Relaxed structures from a DFT study of aniline adsorbed on a free monolayer of MoS2, with one top S in 16 missing

They can include metastable forms and reference structures, such as a clean host or a free molecule. Learned potentials proposed many of the starting structures, and made any amorphous part.

A slab (C6H7Mo16NS31), relaxed in r2SCAN+rVV10 with the first atom held:
61
Lattice="12.6927 0 0 -6.3464 10.9922 0 0 0 24" pbc="T T F"
S 1.587 0.916 5.052
S 6.33 9.179 5.006
S 4.75 0.937 5.094
S 7.917 0.936 5.105
S 11.075 0.916 5.058
S -0.015 3.681 5.08
S 3.17 3.681 5.09
S 6.334 3.681 5.101
S 9.497 3.677 5.096
S -1.602 6.432 5.081
S 1.575 6.435 5.081
S 4.769 6.429 5.056
S 7.895 6.427 5.056
S -3.196 9.2 5.052
S -0.011 9.191 5.093
S 3.166 9.203 5.06
Mo -0.014 1.819 6.609
Mo 3.156 1.84 6.64
Mo -1.605 4.596 6.639
Mo 1.578 4.597 6.635
Mo 4.754 4.611 6.646
Mo 7.912 4.609 6.647
Mo -3.215 7.363 6.609
Mo -0.014 7.354 6.637
Mo 3.186 7.363 6.614
Mo 6.332 7.403 6.574
Mo -4.821 10.066 6.571
Mo -1.613 10.098 6.642
Mo 4.794 10.067 6.577
Mo 9.51 1.84 6.65
Mo 6.331 1.851 6.659
Mo 1.583 10.097 6.652
S 1.531 0.862 8.16
S 4.733 0.93 8.199
S 7.924 0.932 8.216
S 11.14 0.865 8.169
S -0.01 3.659 8.177
S 3.159 3.685 8.195
S 6.332 3.693 8.211
S 9.508 3.686 8.203
S -1.621 6.444 8.177
S 1.591 6.442 8.177
S 4.785 6.506 8.168
S 7.881 6.507 8.166
S -3.27 9.176 8.164
S -0.019 9.178 8.203
S 3.243 9.176 8.17
H 1.306 1.861 10.95
H 2.136 3.32 10.965
C 3.339 0.279 11.245
H -3.944 10.722 11.221
C 5.754 0.287 11.333
C 3.313 1.681 11.252
C 5.734 1.679 11.331
N 2.113 2.364 11.284
C 4.533 2.373 11.287
H 4.529 3.458 11.293
H -1.806 9.505 11.285
C -1.8 10.589 11.289
H 6.665 2.235 11.36
H 0.347 10.742 11.369

A slab (C6H7Mo16NS31), relaxed in r2SCAN+rVV10 with the first atom held:
61
Lattice="12.6927 0 0 -6.3464 10.9922 0 0 0 24" pbc="T T F"
S 1.587 0.916 5.052
S 11.074 0.918 5.047
S 7.891 6.425 5.048
S -3.198 9.204 5.048
S 3.165 9.203 5.046
S 6.331 9.179 5
S 4.745 0.94 5.101
S 7.91 0.94 5.096
S -0.015 3.68 5.07
S 3.167 3.677 5.092
S 6.327 3.68 5.102
S 9.489 3.678 5.083
S -1.607 6.434 5.06
S 1.574 6.432 5.068
S 4.769 6.425 5.051
S -0.019 9.196 5.081
Mo -0.017 1.82 6.602
Mo 3.15 1.841 6.646
Mo 9.508 1.841 6.638
Mo -1.609 4.599 6.62
Mo 1.573 4.598 6.629
Mo 4.749 4.61 6.646
Mo 7.91 4.61 6.642
Mo -3.215 7.362 6.599
Mo -0.019 7.354 6.618
Mo 3.184 7.365 6.6
Mo 6.332 7.403 6.568
Mo -4.824 10.066 6.569
Mo -1.616 10.096 6.641
Mo 1.581 10.097 6.636
Mo 4.791 10.068 6.565
Mo 6.329 1.852 6.66
S 1.521 0.863 8.162
S 4.732 0.927 8.209
S 7.928 0.928 8.204
S 11.134 0.866 8.158
S -0.023 3.664 8.165
S 3.148 3.689 8.199
S 6.332 3.697 8.209
S 9.511 3.687 8.191
S -1.618 6.442 8.155
S 1.585 6.449 8.162
S 4.781 6.51 8.161
S 7.883 6.509 8.161
S -3.272 9.17 8.16
S -0.016 9.172 8.188
S 3.239 9.176 8.156
H 0.919 4.099 11.005
H 1.736 5.563 11.009
H 0.618 7.684 11.25
H -1.476 3.938 11.273
C -1.489 5.023 11.267
N 0.93 5.052 11.334
H 9.07 5.141 11.28
C -2.697 5.705 11.277
C -0.276 5.726 11.264
C -2.73 7.097 11.278
C -0.314 7.127 11.255
H -3.676 7.625 11.289
C -1.528 7.798 11.264
H -1.533 8.882 11.256

A slab (C6H7Mo16NS31), relaxed in r2SCAN+rVV10 with the first atom held:
61
Lattice="12.6927 0 0 -6.3464 10.9922 0 0 0 24" pbc="T T F"
S 1.587 0.916 5.052
S 6.33 9.181 5.007
S 4.751 0.939 5.105
S 7.915 0.94 5.109
S 11.073 0.92 5.056
S -0.016 3.683 5.069
S 3.17 3.677 5.088
S 6.333 3.679 5.105
S 9.494 3.678 5.094
S -1.605 6.436 5.075
S 1.573 6.438 5.074
S 4.768 6.43 5.055
S 7.893 6.428 5.057
S -3.196 9.205 5.056
S -0.015 9.197 5.094
S 3.165 9.207 5.057
Mo -0.015 1.824 6.605
Mo 3.153 1.841 6.644
Mo -1.604 4.598 6.631
Mo 1.575 4.598 6.626
Mo 4.752 4.611 6.644
Mo 7.912 4.611 6.649
Mo -3.216 7.365 6.609
Mo -0.017 7.356 6.632
Mo 3.184 7.366 6.608
Mo 6.331 7.405 6.575
Mo -4.823 10.07 6.573
Mo -1.614 10.099 6.65
Mo 4.793 10.071 6.575
Mo 9.511 1.844 6.652
Mo 6.331 1.853 6.666
Mo 1.584 10.099 6.651
S 1.524 0.869 8.164
S 4.731 0.932 8.213
S 7.93 0.932 8.216
S 11.142 0.87 8.168
S -0.011 3.666 8.163
S 3.151 3.686 8.193
S 6.33 3.699 8.213
S 9.514 3.691 8.203
S -1.62 6.443 8.173
S 1.586 6.443 8.168
S 4.779 6.506 8.166
S 7.88 6.509 8.167
S -3.274 9.176 8.166
S -0.016 9.175 8.202
S 3.243 9.176 8.168
H 3.378 4.764 10.98
H 2.508 6.197 10.963
C 0.135 5.19 11.242
H 0.109 6.275 11.224
H 0.231 1.332 11.326
C 0.196 2.416 11.306
H 10.737 2.513 11.335
H 2.337 2.606 11.279
C -1.03 3.073 11.308
C 1.386 3.129 11.273
C -1.047 4.465 11.275
C 1.373 4.531 11.251
H -1.993 4.995 11.27
N 2.554 5.248 11.3

A slab (C6H7Mo16NS31), relaxed in r2SCAN+rVV10 with the first atom held:
61
Lattice="12.6927 0 0 -6.3464 10.9922 0 0 0 24" pbc="T T F"
S 1.587 0.916 5.052
S 6.333 9.18 5.008
S 4.754 0.937 5.1
S 7.92 0.936 5.105
S 11.077 0.916 5.057
S -0.014 3.681 5.075
S 3.171 3.678 5.083
S 6.337 3.679 5.099
S 9.498 3.677 5.093
S -1.602 6.435 5.081
S 1.577 6.435 5.078
S 4.77 6.429 5.054
S 7.898 6.429 5.057
S -3.193 9.202 5.057
S -0.01 9.191 5.095
S 3.169 9.201 5.059
Mo -0.013 1.821 6.608
Mo 3.156 1.842 6.64
Mo 9.513 1.841 6.65
Mo -1.603 4.597 6.634
Mo 1.58 4.596 6.63
Mo 4.754 4.608 6.641
Mo 7.915 4.609 6.646
Mo -3.212 7.364 6.614
Mo -0.011 7.353 6.637
Mo 3.188 7.361 6.613
Mo 6.333 7.402 6.575
Mo -4.821 10.069 6.573
Mo -1.61 10.097 6.647
Mo 4.796 10.068 6.576
Mo 6.336 1.853 6.66
Mo 1.587 10.096 6.651
S 1.529 0.87 8.162
S 4.738 0.934 8.206
S 7.931 0.931 8.213
S 11.142 0.866 8.168
S -0.01 3.663 8.173
S 3.158 3.685 8.185
S 6.333 3.697 8.208
S 9.512 3.687 8.201
S -1.617 6.442 8.177
S 1.593 6.437 8.177
S 4.785 6.5 8.167
S 7.881 6.506 8.167
S -3.27 9.179 8.168
S -0.013 9.175 8.202
S 3.247 9.173 8.169
H 2.271 0.342 11.005
H 3.948 0.317 11.007
N 3.116 0.785 11.329
C 3.137 2.166 11.274
H 5.285 2.309 11.282
H 0.993 2.373 11.266
C 1.942 2.9 11.272
C 4.353 2.864 11.28
C 1.969 4.287 11.285
C 4.366 4.251 11.294
H 1.033 4.834 11.281
H 5.318 4.771 11.298
C 3.178 4.976 11.296
H 3.194 6.059 11.307
